Relaxed structures from a DFT study of interstitial Si in Hf2Si (I4/mcm)

They can include metastable forms and reference structures, such as a clean host or a free molecule. Learned potentials proposed many of the starting structures, and made any amorphous part.

A periodic cell (Hf64Si33), relaxed in r2SCAN:
97
Lattice="0 13.1143 0 -13.1143 0 0 -6.5571 6.5571 10.3427" pbc="T T T"
Si -9.869 3.294 1.315
Si -3.316 3.268 1.27
Si -13.119 6.545 1.289
Si -6.572 6.59 1.315
Si -9.824 9.84 1.289
Si -3.243 9.758 1.333
Si -13.036 13.078 1.334
Si -6.548 13.151 1.271
Hf -14.145 2.24 2.592
Hf -7.619 2.277 2.624
Hf -12.103 4.307 2.595
Hf -5.556 4.34 2.624
Hf -2.252 5.526 2.589
Hf -8.836 5.557 2.619
Hf -10.876 7.597 2.588
Hf -4.311 7.562 2.594
Hf -14.127 8.791 2.592
Hf -7.586 8.824 2.595
Hf -12.07 10.847 2.592
Hf -5.519 10.867 2.592
Hf -8.805 12.087 2.589
Hf -2.229 12.065 2.577
Hf -10.841 14.146 2.595
Hf -4.327 14.162 2.62
Si -9.85 3.292 3.888
Si -3.291 3.283 3.882
Si -13.118 6.554 3.885
Si -6.571 6.571 3.888
Si -9.833 9.839 3.885
Si -3.275 9.824 3.877
Si -13.102 13.111 3.878
Si -6.562 13.126 3.882
Hf -14.143 4.307 5.17
Hf -7.59 4.311 5.17
Hf -10.868 5.534 5.178
Hf -4.305 5.531 5.166
Hf -15.367 7.583 5.173
Hf -8.812 7.589 5.178
Hf -12.093 8.814 5.165
Hf -5.531 8.809 5.17
Hf -14.147 10.868 5.169
Hf -7.586 10.864 5.17
Hf -10.862 12.088 5.173
Hf -4.311 12.091 5.162
Hf -15.369 14.146 5.162
Hf -8.81 14.141 5.167
Hf -12.088 15.367 5.17
Hf -5.535 15.371 5.174
Si -13.119 6.569 6.457
Si -6.545 6.553 6.462
Si -16.407 9.849 6.452
Si -9.848 9.84 6.457
Si -13.128 13.129 6.452
Si -6.561 13.111 6.454
Si -16.39 16.396 6.454
Si -9.832 16.381 6.462
Hf -17.398 7.589 7.745
Hf -10.884 7.605 7.72
Hf -14.176 8.835 7.715
Hf -7.588 8.797 7.748
Hf -12.114 10.897 7.715
Hf -5.546 10.864 7.745
Hf -15.393 12.114 7.72
Hf -10.868 14.119 7.745
Hf -7.569 15.348 7.748
Hf -14.143 15.382 7.745
Hf -12.076 17.424 7.748
Hf -5.513 17.405 7.747
Hf -15.362 5.53 7.751
Hf -8.787 5.508 7.763
Hf -8.809 12.083 7.751
Hf -17.433 14.154 7.751
Si -6.479 6.521 9.005
Si -16.426 9.851 9.024
Si -13.13 13.147 9.025
Si -9.8 16.316 9.006
Si -13.105 6.594 9.069
Si -9.873 9.825 9.069
Si -6.562 13.103 9.051
Si -16.381 16.397 9.05
Hf -15.36 7.619 10.341
Si -10.896 7.623 10.341
Hf -8.487 7.57 10.341
Hf -18.629 8.796 10.341
Hf -12.529 9.249 10.341
Hf -7.6 10.84 10.341
Hf -14.336 11.057 10.341
Hf -17.437 12.096 10.341
Hf -10.898 12.081 10.341
Hf -8.806 14.101 10.341
Hf -15.375 14.158 10.341
Hf -18.634 15.355 10.341
Hf -12.075 15.351 10.341
Hf -14.12 17.436 10.341
Hf -7.568 17.404 10.341
Hf -10.849 18.326 10.341
Hf -17.379 18.641 10.341

A periodic cell (Hf64Si33), relaxed in r2SCAN:
97
Lattice="0 13.1143 0 -13.1143 0 0 -6.5571 6.5571 10.3427" pbc="T T T"
Hf -2.239 1.038 0
Hf -5.533 2.249 0.004
Hf -7.589 4.301 0.015
Hf -1.02 4.292 0.005
Hf -10.866 5.51 0.007
Hf -4.301 5.529 0.005
Hf -8.794 7.542 0.005
Hf -5.528 8.808 0.006
Hf -4.309 12.098 0.009
Hf -12.048 2.208 0.056
Si -9.834 9.818 1.245
Si -9.834 3.296 1.337
Si -3.277 3.276 1.291
Si -13.117 6.557 1.291
Si -6.545 6.557 1.291
Si -3.277 9.838 1.29
Si -13.15 13.114 1.291
Si -10.728 13.113 1.29
Si -6.588 13.114 1.291
Hf -12.048 10.906 2.525
Hf -14.148 2.271 2.6
Hf -7.598 2.262 2.621
Hf -12.086 4.348 2.609
Hf -5.528 4.306 2.575
Hf -2.249 5.526 2.584
Hf -8.794 5.572 2.577
Hf -10.867 7.604 2.575
Hf -4.301 7.585 2.577
Hf -14.134 8.822 2.576
Hf -7.589 8.813 2.566
Hf -5.533 10.865 2.577
Hf -8.792 12.091 2.632
Hf -2.239 12.076 2.582
Hf -4.309 14.13 2.572
Hf -10.987 14.494 3.09
Si -3.28 3.262 3.866
Si -13.116 6.579 3.878
Si -6.552 6.573 3.867
Si -3.277 9.834 3.866
Si -9.844 9.855 3.862
Si -13.144 13.107 3.938
Si -6.564 13.107 3.881
Si -9.764 3.438 3.983
Hf -4.3 5.525 5.144
Hf -14.166 4.338 5.171
Hf -7.562 4.337 5.185
Hf -10.87 5.589 5.205
Hf -15.369 7.587 5.158
Hf -8.807 7.613 5.159
Hf -12.083 8.826 5.162
Hf -5.527 8.811 5.166
Hf -14.146 10.86 5.179
Hf -7.587 10.856 5.168
Hf -10.858 12.096 5.212
Hf -4.31 12.067 5.165
Hf -15.374 14.112 5.163
Hf -8.787 14.17 5.22
Hf -5.534 15.341 5.15
Hf -12.135 15.456 5.316
Si -6.568 6.575 6.439
Si -16.383 16.34 6.423
Si -13.116 6.584 6.464
Si -16.393 9.828 6.459
Si -9.836 9.843 6.466
Si -13.125 13.097 6.485
Si -6.559 13.087 6.461
Si -9.825 16.445 6.501
Hf -5.578 17.329 7.608
Hf -15.344 5.502 7.704
Hf -17.415 7.575 7.713
Hf -7.589 8.811 7.745
Hf -17.427 14.082 7.719
Hf -14.119 15.334 7.739
Hf -8.818 5.559 7.761
Hf -10.867 7.604 7.76
Hf -14.144 8.815 7.756
Hf -5.526 10.846 7.762
Hf -12.084 10.86 7.758
Hf -15.364 12.058 7.766
Hf -8.812 12.084 7.766
Hf -10.857 14.146 7.781
Hf -7.609 15.333 7.753
Hf -12.091 17.444 7.774
Si -16.321 16.233 8.941
Si -13.121 6.564 9.043
Si -6.587 6.564 8.986
Si -6.559 13.092 9.046
Si -16.401 9.816 9.062
Si -9.834 9.837 9.058
Si -13.109 13.098 9.058
Si -9.837 16.409 9.058
Hf -17.545 18.292 9.833
Hf -15.349 7.58 10.293
Hf -8.806 14.145 10.34
Hf -18.644 15.323 10.315
Hf -14.155 17.41 10.303
Hf -7.591 17.4 10.324

A periodic cell (Hf64Si33), relaxed in r2SCAN:
97
Lattice="0 13.1143 0 -13.1143 0 0 -6.5571 6.5571 10.3427" pbc="T T T"
Hf -8.788 1.067 0.005
Si -9.8 3.375 1.248
Si -6.48 13.169 1.248
Si -3.268 3.293 1.293
Si -13.13 6.543 1.267
Si -6.562 6.587 1.293
Si -3.312 9.839 1.267
Si -9.873 9.864 1.311
Si -13.105 13.096 1.311
Hf -14.12 2.254 2.583
Hf -7.569 2.286 2.583
Hf -12.075 4.339 2.583
Hf -5.52 4.335 2.583
Hf -2.261 5.532 2.583
Hf -8.806 5.589 2.583
Hf -10.898 7.609 2.583
Hf -4.323 7.594 2.583
Hf -14.336 8.634 2.583
Hf -7.601 8.849 2.583
Hf -12.528 10.44 2.583
Hf -5.516 10.894 2.583
Si -10.899 12.07 2.583
Hf -8.49 12.119 2.583
Hf -2.246 12.071 2.583
Hf -4.266 14.163 2.583
Hf -10.85 14.48 2.583
Si -3.268 3.293 3.874
Si -9.8 3.375 3.919
Si -13.13 6.543 3.9
Si -6.562 6.587 3.874
Si -3.312 9.839 3.9
Si -9.873 9.864 3.856
Si -13.105 13.096 3.856
Si -6.48 13.169 3.919
Hf -14.144 4.308 5.18
Hf -7.57 4.342 5.177
Hf -4.319 5.535 5.173
Hf -10.868 5.571 5.179
Hf -15.393 7.576 5.204
Hf -8.809 7.606 5.174
Hf -12.114 8.793 5.209
Hf -5.547 8.825 5.18
Hf -14.176 10.855 5.209
Hf -7.589 10.893 5.177
Hf -10.884 12.085 5.204
Hf -4.284 12.101 5.179
Hf -15.363 14.16 5.173
Hf -8.788 14.182 5.161
Hf -12.076 15.38 5.177
Hf -5.513 15.399 5.177
Si -13.128 6.561 6.473
Si -6.562 6.579 6.47
Si -16.408 9.841 6.473
Si -9.848 9.85 6.467
Si -13.119 13.121 6.467
Si -6.546 13.136 6.462
Si -16.39 16.408 6.47
Si -9.833 16.423 6.462
Hf -8.813 12.101 7.747
Hf -10.869 14.156 7.747
Hf -15.37 5.543 7.762
Hf -8.811 5.549 7.758
Hf -17.426 7.599 7.763
Hf -10.863 7.601 7.751
Hf -14.148 8.822 7.755
Hf -7.587 8.825 7.755
Hf -12.093 10.876 7.759
Hf -5.532 10.88 7.755
Hf -15.368 12.106 7.751
Hf -17.42 14.158 7.758
Hf -14.144 15.382 7.755
Hf -7.59 15.379 7.754
Hf -12.089 17.438 7.755
Hf -5.536 17.433 7.75
Si -13.103 6.579 9.047
Si -6.562 6.564 9.042
Si -16.39 9.866 9.047
Si -9.833 9.851 9.039
Si -13.119 13.136 9.039
Si -6.571 13.118 9.036
Si -16.405 16.407 9.042
Si -9.851 16.398 9.036
Hf -8.806 7.603 10.336
Hf -18.633 8.823 10.332
Hf -12.071 8.842 10.332
Hf -14.127 10.899 10.332
Hf -7.587 10.865 10.329
Hf -17.425 12.128 10.33
Hf -10.877 12.093 10.336
Hf -8.836 14.133 10.305
Hf -15.366 14.164 10.336
Hf -18.671 15.35 10.3
Hf -12.104 15.383 10.329
Hf -7.619 17.412 10.3
Hf -14.146 17.45 10.332
Hf -17.442 18.642 10.305
Hf -10.841 18.658 10.33

A periodic cell (Hf64Si33), relaxed in r2SCAN:
97
Lattice="0 13.1143 0 -13.1143 0 0 -6.5571 6.5571 10.3427" pbc="T T T"
Hf -8.792 1.033 0.005
Hf -7.573 4.301 0.004
Hf -8.81 7.582 0.003
Hf -2.265 7.591 0.008
Hf -12.09 8.809 0.005
Hf -5.53 8.814 0.003
Hf -7.582 10.87 0.014
Hf -10.823 12.075 0.003
Hf -5.489 2.215 0.054
Si -13.099 13.115 1.243
Si -3.282 0.895 1.289
Si -9.838 3.284 1.289
Si -3.281 3.317 1.29
Si -13.12 6.558 1.288
Si -6.557 6.558 1.29
Si -9.838 9.826 1.289
Si -3.281 9.869 1.289
Si -6.577 13.115 1.335
Hf -14.188 2.215 2.524
Hf -7.63 2.253 2.607
Hf -12.104 4.301 2.575
Hf -5.552 4.316 2.599
Hf -8.808 5.531 2.583
Hf -2.243 5.52 2.58
Hf -10.866 7.582 2.575
Hf -4.297 7.591 2.571
Hf -14.147 8.814 2.576
Hf -7.587 8.809 2.574
Hf -12.094 10.87 2.565
Hf -5.543 10.879 2.619
Hf -8.854 12.075 2.575
Hf -2.259 12.073 2.63
Hf -10.885 14.148 2.573
Hf -4.66 14.268 3.089
Si -9.861 3.283 3.876
Si -3.274 3.312 3.937
Si -13.115 6.558 3.865
Si -6.544 6.561 3.865
Si -9.854 9.833 3.865
Si -3.274 9.845 3.879
Si -13.137 13.125 3.86
Si -6.719 13.045 3.981
Hf -8.806 7.582 5.142
Hf -5.509 8.815 5.149
Hf -14.142 4.313 5.177
Hf -7.62 4.333 5.169
Hf -10.869 5.536 5.156
Hf -4.279 5.542 5.162
Hf -15.348 7.591 5.163
Hf -12.093 8.808 5.165
Hf -7.619 10.843 5.184
Hf -14.137 10.868 5.167
Hf -10.894 12.088 5.157
Hf -4.337 12.069 5.218
Hf -15.378 14.139 5.21
Hf -8.87 14.151 5.203
Hf -12.107 15.364 5.161
Hf -5.623 15.417 5.314
Si -6.508 6.55 6.422
Si -9.856 9.849 6.437
Si -13.11 6.56 6.457
Si -16.368 9.84 6.459
Si -13.124 13.117 6.464
Si -6.612 13.107 6.499
Si -16.378 16.406 6.484
Si -9.866 16.397 6.462
Hf -7.496 8.859 7.607
Hf -8.783 5.511 7.703
Hf -17.364 7.594 7.718
Hf -10.856 7.582 7.711
Hf -12.092 10.87 7.744
Hf -5.501 17.4 7.737
Hf -15.34 5.531 7.764
Hf -14.127 8.807 7.761
Hf -5.5 10.89 7.752
Hf -15.365 12.093 7.765
Hf -8.841 12.099 7.76
Hf -17.428 14.139 7.779
Hf -10.886 14.148 7.758
Hf -14.141 15.365 7.756
Hf -7.611 15.372 7.772
Hf -12.097 17.425 7.754
Si -6.401 6.488 8.94
Si -16.373 9.84 9.045
Si -9.846 9.868 8.985
Si -9.846 16.402 9.042
Si -13.097 6.568 9.061
Si -13.119 13.115 9.056
Si -6.576 13.118 9.056
Si -16.38 16.39 9.056
Hf -8.459 7.711 9.832
Hf -18.604 8.811 10.314
Hf -7.568 10.872 10.322
Hf -17.426 12.088 10.339
Hf -10.877 12.077 10.341
Hf -7.577 17.436 10.302
Hf -10.861 18.63 10.291
